Relaxed surfaces of Ca2TiO4 (I4/mmm)

Miller indices refer to the conventional cell with roughly a = 3.9 Å, c = 12.0 Å. A slab's termination, or an adsorbate's site, needn't be the most stable one. Unless it was free, the lattice is the bulk crystal's, which may come from another functional.

A (110) slab (6 Ca, 12 O and 3 Ti atoms), relaxed in r2SCAN with the first 9 atoms held:
21
Lattice="5.3989 0 0 -2.6994 5.9436 0 0 0 23.1183" pbc="T T F"
O 1.35 0 10.209
O 4.049 0 10.209
Ti 2.699 0 11.559
Ca 0 1.738 11.559
O 2.699 1.969 11.559
O 0 3.975 11.559
Ca 2.699 4.206 11.559
O 1.35 0 12.909
O 4.049 0 12.909
O 1.842 0 7.764
Ti 0.329 0 8.717
O -0.166 1.871 8.781
O 2.534 4.073 8.781
Ca 2.886 1.768 8.956
Ca 0.186 4.176 8.956
Ca 2.886 1.768 14.163
Ca 0.186 4.176 14.163
O -0.166 1.871 14.337
O 2.534 4.073 14.337
Ti 0.329 0 14.401
O 1.842 0 15.355

A (110) slab with F added as an adsorbate (6 Ca, 1 F, 12 O and 3 Ti atoms, net moment 1 μB), relaxed in r2SCAN with the first 13 atoms held:
22
Lattice="5.3989 0 0 -2.6994 5.9436 0 0 0 23.1183" pbc="T T F"
O 1.842 0 6.514
Ti 0.329 0 7.467
O -0.166 1.871 7.531
O 2.534 4.073 7.531
Ca 2.886 1.768 7.706
Ca 0.186 4.176 7.706
O 1.35 0 8.959
O 4.049 0 8.959
Ti 2.699 0 10.309
Ca 0 1.738 10.309
O 2.699 1.969 10.309
O 0 3.975 10.309
Ca 2.699 4.206 10.309
O -1.47 5.941 11.542
O 3.96 0.001 11.727
O -0.15 1.952 12.832
O 2.549 3.985 12.836
Ca 2.823 1.694 13.043
Ca 0.122 4.246 13.039
Ti -2.561 5.936 13.146
O -1.141 5.942 14.136
F 4.063 0 14.364

A (110) slab with F added as an adsorbate (6 Ca, 1 F, 12 O and 3 Ti atoms, net moment 1 μB), relaxed in r2SCAN with the first 13 atoms held:
22
Lattice="5.3989 0 0 -2.6994 5.9436 0 0 0 23.1183" pbc="T T F"
O 1.842 0 6.514
Ti 0.329 0 7.467
O -0.166 1.871 7.531
O 2.534 4.073 7.531
Ca 2.886 1.768 7.706
Ca 0.186 4.176 7.706
O 1.35 0 8.959
O 4.049 0 8.959
Ti 2.699 0 10.309
Ca 0 1.738 10.309
O 2.699 1.969 10.309
O 0 3.975 10.309
Ca 2.699 4.206 10.309
O -1.587 5.817 11.472
O 3.761 0.069 11.951
O 0.139 2.014 12.623
O 2.171 4.27 12.939
Ti 0.165 0.216 12.995
Ca 2.573 1.913 13.028
Ca -0.157 4.182 13.202
O 1.542 0.127 14.081
F 3.783 3.009 14.405

A (110) slab (6 Ca, 12 O and 3 Ti atoms), relaxed in r2SCAN with the first 13 atoms held:
21
Lattice="5.3989 0 0 -2.6994 5.9436 0 0 0 23.1183" pbc="T T F"
O 1.842 0 6.514
Ti 0.329 0 7.467
O -0.166 1.871 7.531
O 2.534 4.073 7.531
Ca 2.886 1.768 7.706
Ca 0.186 4.176 7.706
O 1.35 0 8.959
O 4.049 0 8.959
Ti 2.699 0 10.309
Ca 0 1.738 10.309
O 2.699 1.969 10.309
O 0 3.975 10.309
Ca 2.699 4.206 10.309
O 1.096 0 11.456
O 3.801 0 11.825
Ca 2.811 1.792 12.915
Ca 0.111 4.151 12.915
O -0.214 1.88 13.021
O 2.485 4.063 13.021
Ti 0.238 0 13.051
O 1.752 0 13.995

A (110) slab with F added as an adsorbate (6 Ca, 1 F, 12 O and 3 Ti atoms, net moment 1 μB), relaxed in HSE06+D4 with the first 13 atoms held:
22
Lattice="5.3989 0 0 -2.6994 5.9436 0 0 0 23.1183" pbc="T T F"
O 1.842 0 6.514
Ti 0.329 0 7.467
O -0.166 1.871 7.531
O 2.534 4.073 7.531
Ca 2.886 1.768 7.706
Ca 0.186 4.176 7.706
O 1.35 0 8.959
O 4.049 0 8.959
Ti 2.699 0 10.309
Ca 0 1.738 10.309
O 2.699 1.969 10.309
O 0 3.975 10.309
Ca 2.699 4.206 10.309
O -1.465 5.893 11.57
O 3.972 0.104 11.747
O 2.504 3.873 12.818
O -0.235 1.873 12.869
Ca 0.095 4.259 12.932
Ca 2.725 1.608 13.034
Ti 2.796 5.692 13.139
O -1.2 5.866 14.115
F 1.324 5.798 14.348

A (110) slab (6 Ca, 12 O and 3 Ti atoms), relaxed in HSE06+D4 with the first 13 atoms held:
21
Lattice="5.3989 0 0 -2.6994 5.9436 0 0 0 23.1183" pbc="T T F"
O 1.842 0 6.514
Ti 0.329 0 7.467
O -0.166 1.871 7.531
O 2.534 4.073 7.531
Ca 2.886 1.768 7.706
Ca 0.186 4.176 7.706
O 1.35 0 8.959
O 4.049 0 8.959
Ti 2.699 0 10.309
Ca 0 1.738 10.309
O 2.699 1.969 10.309
O 0 3.975 10.309
Ca 2.699 4.206 10.309
O 1.094 0 11.435
O 3.798 0 11.812
Ca 2.826 1.798 12.899
Ca 0.127 4.146 12.899
Ti 0.243 0 13.02
O -0.211 1.87 13.001
O 2.488 4.073 13.001
O 1.742 0 13.959

A (110) slab (8 Ca, 16 O and 4 Ti atoms), relaxed in r2SCAN+rVV10 with the first 12 atoms held:
28
Lattice="5.3816 0 0 -2.6908 5.9278 0 0 0 25.7832" pbc="T T F"
Ti 2.691 0 11.546
Ca 0 1.733 11.546
O 2.691 1.967 11.546
O 0 3.961 11.546
Ca 2.691 4.195 11.546
O 1.345 0 12.892
O 4.036 0 12.892
Ti 0 0 14.237
Ca 2.691 1.733 14.237
O 0 1.967 14.237
O 2.691 3.961 14.237
Ca 0 4.195 14.237
O 1.765 0 7.869
Ti 0.248 0 8.805
O -0.201 1.877 8.843
O 2.49 4.051 8.843
Ca 2.81 1.788 8.961
Ca 0.12 4.139 8.961
O 3.814 0 10.048
O 1.11 0 10.398
O 3.801 0 15.385
O 1.124 0 15.735
Ca 0.12 1.788 16.823
Ca 2.81 4.139 16.823
O 2.49 1.877 16.94
O -0.201 4.051 16.94
Ti 2.939 0 16.979
O 4.456 0 17.914

A (101) slab (16 Ca, 32 O and 8 Ti atoms), relaxed in r2SCAN+rVV10 with the first 22 atoms held:
56
Lattice="6.5099 0 0 2.2244 7.2784 0 0 0 29.5132" pbc="T T F"
O 3.607 0.887 12.344
O 4.719 4.527 12.344
Ti 5.398 0.34 12.945
O 5.954 2.16 12.945
Ti 6.51 3.979 12.945
O 7.066 5.799 12.945
O 1.791 3.432 13.546
O 2.903 7.071 13.546
Ca 3.82 2.812 14.227
Ca 4.932 6.451 14.227
O 4.842 0.51 14.757
O 5.954 4.149 14.757
Ca 6.975 1.847 15.286
Ca 8.088 5.486 15.286
O 2.494 1.227 15.967
O 3.607 4.866 15.967
Ti 4.286 0.68 16.568
O 4.842 2.499 16.568
Ti 5.398 4.319 16.568
O 5.954 6.139 16.568
O 6.077 0.132 17.169
O 7.189 3.772 17.169
O 3.002 6.979 7.557
Ca 2.497 0.991 8.328
Ca 3.796 5.001 8.423
O 4.56 0.497 8.928
Ti 6.338 0.013 9.072
O 2.878 3.056 9.149
O 5.776 4.248 9.096
O 7.014 1.826 9.319
Ti 7.5 3.667 9.427
O 1.721 5.42 9.408
O 4.026 6.76 10.044
Ca 4.847 2.361 10.434
Ca 6.075 6.18 10.658
O 5.953 0.177 11.143
O 7.37 3.695 11.21
Ca 1.469 1.346 11.703
Ca 2.701 5.332 11.708
Ca 2.817 3.313 17.81
Ca 3.809 6.606 17.805
O 3.425 0.964 18.303
O 4.842 4.482 18.37
Ca 6.945 5.757 18.856
Ca 5.949 2.297 19.079
O 2.484 5.178 19.469
Ti 3.295 0.992 20.086
O 4.789 6.518 20.106
O 3.782 2.833 20.194
O 5.019 0.411 20.417
O 1.408 1.603 20.364
Ti 4.457 4.646 20.441
O 6.235 4.162 20.585
Ca 2.714 6.936 21.09
Ca 1.789 3.668 21.185
O 3.508 4.959 21.956

A (211) slab (28 Ca, 56 O and 14 Ti atoms), relaxed in r2SCAN+rVV10 with the first 36 atoms held:
98
Lattice="8.4463 0 0 3.5548 12.066 0 0 0 26.8118" pbc="T T F"
O 7.923 2.921 11.442
O 5.477 8.954 11.442
Ti 0.857 1.548 11.721
O 3.857 4.564 11.721
Ti 6.858 7.581 11.721
O 9.858 10.597 11.721
O 2.238 0.175 12.001
O 8.238 6.208 12.001
Ca 9.802 4.652 12.317
Ca 7.356 10.685 12.317
O 8.018 0.426 12.564
O 5.572 6.459 12.564
Ca 3.788 2.233 12.81
Ca 9.788 8.266 12.81
O 5.351 0.678 13.126
O 2.906 6.711 13.126
O 1.286 2.321 13.406
Ti 4.286 5.338 13.406
O 7.286 8.354 13.406
Ti 10.287 11.371 13.406
O 5.667 3.965 13.685
O 3.221 9.998 13.685
Ca 7.23 2.41 14.002
Ca 4.785 8.443 14.002
O 3 4.217 14.248
O 9.001 10.25 14.248
Ca 7.217 6.024 14.494
Ca 4.771 12.057 14.494
O 8.78 4.468 14.811
O 6.335 10.501 14.811
O 7.161 0.079 15.09
Ti 1.714 3.095 15.09
O 4.715 6.112 15.09
Ti 7.715 9.128 15.09
O 3.095 1.722 15.37
O 9.095 7.755 15.37
O 1.244 1.148 7.664
O 5.102 7.624 7.8
O 7.079 4.754 7.952
Ca 5.503 2.977 8.14
Ca 3.171 8.966 8.158
Ti 8.443 0.161 8.41
O 7.139 1.571 8.42
O 3.211 2.919 8.361
Ti 5.903 6.106 8.416
O 8.798 8.779 8.45
Ca 8.934 3.161 8.629
O 4.664 10.564 8.664
O 10.543 10.916 8.942
Ca 6.443 9.229 9.037
O 4.644 5.134 9.229
Ca 2.805 0.743 9.424
Ca 9.036 6.881 9.732
Ti 9.243 9.925 9.807
Ti 3.286 3.816 9.91
O 1.839 5.033 9.859
O 6.644 6.832 9.903
O 7.803 11.11 9.85
O 0.398 0.593 10.137
O 10.892 8.386 10.245
O 4.953 2.575 10.373
Ca 6.408 0.908 10.671
O 2.178 2.582 10.832
Ca 3.88 6.85 10.87
O 8.188 8.702 11.001
Ca 3.821 10.481 11.133
Ca 6.243 4.366 11.311
Ca 4.775 0.277 15.5
Ca 2.305 6.228 15.679
O 6.385 8.007 15.81
Ca 10.692 9.859 15.942
O 8.84 2.061 15.98
Ca 4.61 3.735 16.141
O 6.065 2.068 16.439
O 3.681 8.323 16.567
O 2.174 4.05 16.675
Ti 7.732 0.827 16.901
O 7.929 9.877 16.909
O 6.769 5.599 16.962
Ti 5.33 6.784 17.005
O 4.288 11.676 16.953
Ca 5.537 9.828 17.08
Ca 8.213 3.9 17.388
O 9.929 11.575 17.582
Ca 8.13 7.48 17.774
O 4.03 5.793 17.869
O 9.909 6.145 18.148
Ca 2.084 1.482 18.183
O 3.879 3.071 18.392
Ti 2.575 4.482 18.402
O 5.774 7.93 18.362
Ti 8.67 10.603 18.396
O 7.807 1.724 18.451
Ca 5.515 1.666 18.672
Ca 2.955 7.743 18.654
O 7.494 11.955 18.86
O 9.471 9.085 19.011
O 1.327 3.495 19.148

A (100) slab (12 Ca, 24 O and 6 Ti atoms), relaxed in r2SCAN+rVV10:
42
Lattice="3.8054 0 0 0 11.8556 0 0 0 24.5334" pbc="T T F"
O 0 5.928 7.34
O 0 0 7.428
Ti 1.903 5.928 7.576
Ca 1.903 1.787 7.799
O 1.903 3.987 7.789
O 1.903 7.869 7.789
Ca 1.903 10.068 7.799
Ti 0 0 9.323
O 0 1.967 9.338
Ca 0 4.216 9.331
Ca 0 7.639 9.331
O 0 9.889 9.338
O 1.903 0 9.442
O 1.903 5.928 9.419
O 0 0 11.295
O 0 5.928 11.283
Ti 1.903 5.928 11.346
Ca 1.903 1.727 11.399
O 1.903 3.961 11.394
O 1.903 7.895 11.394
Ca 1.903 10.129 11.399
O 0 1.967 13.14
Ca 0 4.201 13.135
Ca 0 7.655 13.135
O 0 9.889 13.14
Ti 0 0 13.187
O 1.903 5.928 13.238
O 1.903 0 13.251
O 0 0 15.114
O 0 5.928 15.092
Ca 1.903 1.711 15.202
O 1.903 3.961 15.196
Ti 1.903 5.928 15.21
O 1.903 7.895 15.196
Ca 1.903 10.144 15.202
O 0 1.941 16.745
Ca 0 4.141 16.735
Ca 0 7.715 16.735
O 0 9.915 16.745
Ti 0 0 16.958
O 1.903 5.928 17.105
O 1.903 0 17.193

A (001) slab (6 Ca, 12 O and 3 Ti atoms), relaxed in r2SCAN+rVV10:
21
Lattice="3.8054 0 0 0 3.8054 0 0 0 30.8096" pbc="T T F"
O 0.139 3.797 7.515
Ca 1.718 1.891 7.775
Ti 3.756 3.795 9.442
O 3.798 1.894 9.454
O 1.905 3.797 9.465
Ca 1.832 1.891 11.22
O 0.066 3.798 11.434
O 1.917 1.899 13.441
Ca 3.794 3.793 13.668
O 0.001 1.89 15.407
Ti 1.901 1.891 15.408
O 1.9 3.796 15.408
Ca 3.803 3.784 17.147
O 1.909 1.907 17.375
O 0.003 0.056 19.381
Ca 1.901 1.821 19.595
O 0.002 1.894 21.35
Ti 0 3.746 21.373
O 1.904 3.788 21.361
Ca 1.901 1.708 23.04
O 0.002 0.129 23.3

A (110) slab (12 Ca, 24 O and 6 Ti atoms), relaxed in r2SCAN+rVV10 with the first 16 atoms held:
42
Lattice="5.3816 0 0 -2.6908 5.9278 0 0 0 31.1648" pbc="T T F"
O 1.345 0 12.892
O 4.036 0 12.892
Ti 0 0 14.237
Ca 2.691 1.733 14.237
O 0 1.967 14.237
O 2.691 3.961 14.237
Ca 0 4.195 14.237
O 1.345 0 15.582
O 4.036 0 15.582
Ti 2.691 0 16.928
Ca 0 1.733 16.928
O 2.691 1.967 16.928
O 0 3.961 16.928
Ca 2.691 4.195 16.928
O 1.345 0 18.273
O 4.036 0 18.273
O 1.82 0 7.876
Ti 0.286 0 8.78
O -0.191 1.861 8.779
O 2.5 4.067 8.779
Ca 2.847 1.807 8.941
Ca 0.156 4.12 8.941
O 3.854 0 10.051
O 1.121 0 10.398
Ti 2.717 0 11.5
O 2.722 1.981 11.506
O 0.031 3.947 11.506
Ca -0.03 1.71 11.593
Ca 2.661 4.218 11.593
Ca 2.661 1.71 19.572
Ca -0.03 4.218 19.572
Ti 0.026 0 19.665
O 0.031 1.981 19.658
O 2.722 3.947 19.658
O 3.812 0 20.767
O 1.163 0 21.114
Ca 0.156 1.807 22.224
Ca 2.847 4.12 22.224
Ti 2.977 0 22.385
O 2.5 1.861 22.386
O -0.191 4.067 22.386
O 4.511 0 23.289
